Relaxed surfaces of ZnSO4 (I-4)

Miller indices refer to the conventional cell with roughly a = 4.9 Å, c = 7.8 Å. A slab's termination, or an adsorbate's site, needn't be the most stable one. Unless it was free, the lattice is the bulk crystal's, which may come from another functional.

A (100) slab (20 O, 5 S and 5 Zn atoms), relaxed in r2SCAN+rVV10:
30
Lattice="4.7512 0 0 0 7.5248 0 0 0 25.3314" pbc="T T F"
O 0.611 4.694 7.15
O 3.717 6.505 7.066
S 4.492 5.659 7.903
Zn 1.955 4.234 8.394
O 0.709 6.365 8.834
O 3.647 4.83 8.854
O 1.537 2.629 9.35
O 3.324 1.031 9.52
S 2.362 1.835 10.294
Zn 0.011 7.48 10.25
O 1.446 0.974 11.076
O 3.115 2.709 11.222
O 3.974 6.468 11.721
O 0.942 4.801 11.885
Zn 2.376 3.756 12.666
S 0 5.641 12.666
O 3.809 4.801 13.446
O 0.778 6.468 13.611
O 1.636 2.709 14.11
O 3.306 0.974 14.255
S 2.389 1.835 15.037
Zn 4.74 7.48 15.081
O 1.427 1.031 15.811
O 3.214 2.629 15.981
O 1.104 4.83 16.477
O 4.042 6.365 16.497
Zn 2.797 4.234 16.937
S 0.259 5.659 17.428
O 4.141 4.694 18.182
O 1.035 6.505 18.266

A (112) slab (20 O, 5 S and 5 Zn atoms), relaxed in r2SCAN+rVV10 with the first 12 atoms held:
30
Lattice="5.0441 0 0 0 6.7192 0 0 0 26.0698" pbc="T T F"
O 2.332 1.798 11.582
O 4.786 6.257 11.982
O 4.628 3.822 12.158
O 1.717 4.921 12.271
Zn 2.806 3.36 12.625
S 0.284 5.039 12.625
O 0.095 5.158 14.088
O 2.548 2.897 14.488
O 2.391 0.462 14.664
O 4.523 1.562 14.777
Zn 0.569 0 15.131
S 3.091 1.68 15.131
O 4.337 4.084 6.903
O 4.703 6.533 6.979
O 1.47 5.025 7.443
S 0.012 5.256 7.505
Zn 2.859 3.916 8.112
O 4.588 5.142 8.989
O 2.034 2.84 9.43
O 1.873 0.419 9.682
O 4.007 1.54 9.82
S 2.567 1.641 10.13
Zn 0.022 6.652 10.085
O 2.899 1.847 16.593
O 0.191 6.297 16.957
O 0.147 3.866 17.138
Zn 3.33 3.624 17.192
O 2.204 5.074 17.385
S 0.734 5.14 17.729
O 0.48 5.255 19.122

A (301) slab (28 O, 7 S and 7 Zn atoms), relaxed in r2SCAN+rVV10 with the first 17 atoms held:
42
Lattice="4.7512 0 0 -2.3756 11.5345 0 0 0 25.2668" pbc="T T F"
O -1.598 9.825 10.548
Zn 2.376 3.192 10.614
S 0 5.033 11.002
O 3.32 0.207 11.619
O 3.807 4.058 11.591
O 1.598 1.872 11.799
O 0.777 5.654 12.098
Zn 2.376 10.556 12.164
S 2.376 0.862 12.552
O -0.945 11.422 13.141
O -1.431 7.571 13.169
O 1.598 9.236 13.349
O 3.153 1.483 13.648
Zn 0 6.385 13.714
S 2.376 8.226 14.101
O 0.945 3.4 14.719
O 1.431 7.251 14.691
O 2.824 1.082 6.986
O 1.231 2.943 7.255
S 1.989 1.928 7.897
Zn 4.136 0.618 8.325
O -1.454 8.648 8.485
O 1.151 0.977 8.725
O 1.502 10.264 8.759
O 3.021 2.419 8.919
S 2.343 9.276 9.441
Zn -0.248 7.662 9.611
O 0.931 4.396 10.042
O 1.48 8.21 10.014
O -0.829 6.025 10.23
O -0.834 4.991 14.691
O -1.575 8.847 15.166
Zn 2.38 2.354 15.379
S 0.01 4.155 15.634
O 1.026 10.674 16.037
O 3.843 3.16 16.255
O 1.71 0.793 16.352
Zn -2.019 10.175 16.533
O 0.708 4.931 16.605
S 0.262 11.428 17.122
O -0.642 10.411 17.766
O 3.519 0.524 18.043

A (001) slab (32 O, 8 S and 8 Zn atoms), relaxed in r2SCAN+rVV10:
48
Lattice="6.7192 0 0 0 6.7192 0 0 0 28.9896" pbc="T T F"
O 1.672 0.619 8.07
O 5.047 6.1 8.07
O 1.857 3.096 8.261
O 4.862 3.623 8.261
Zn 0 0 8.812
S 1.843 1.842 8.928
S 4.876 4.877 8.928
O 2.997 1.644 9.835
O 0.536 1.718 9.805
O 6.183 5.001 9.805
O 3.722 5.075 9.835
Zn 0 3.36 10.712
Zn 3.36 0 10.783
O 4.973 0.473 11.764
O 5.187 2.911 11.818
O 1.533 3.808 11.818
O 1.746 6.246 11.764
S 5.065 1.679 12.624
S 1.654 5.04 12.624
O 3.828 1.772 13.434
O 2.891 4.947 13.434
O 6.265 1.553 13.479
O 0.454 5.166 13.479
Zn 3.36 3.36 14.444
Zn 0 0 14.546
O 1.806 2.905 15.51
O 4.913 3.814 15.51
O 1.588 0.469 15.556
O 5.132 6.25 15.556
S 1.681 1.706 16.366
S 5.039 5.013 16.366
O 2.887 1.613 17.226
O 0.449 1.827 17.172
O 6.27 4.892 17.172
O 3.833 5.106 17.226
Zn 3.36 0 18.206
Zn 0 3.36 18.277
O 5.004 0.363 19.155
O 5.078 2.824 19.184
O 1.642 3.895 19.184
O 1.715 6.357 19.155
S 5.202 1.517 20.062
S 1.517 5.202 20.062
Zn 3.36 3.36 20.178
O 6.456 1.503 20.729
O 0.263 5.216 20.729
O 3.978 1.687 20.92
O 2.741 5.032 20.92
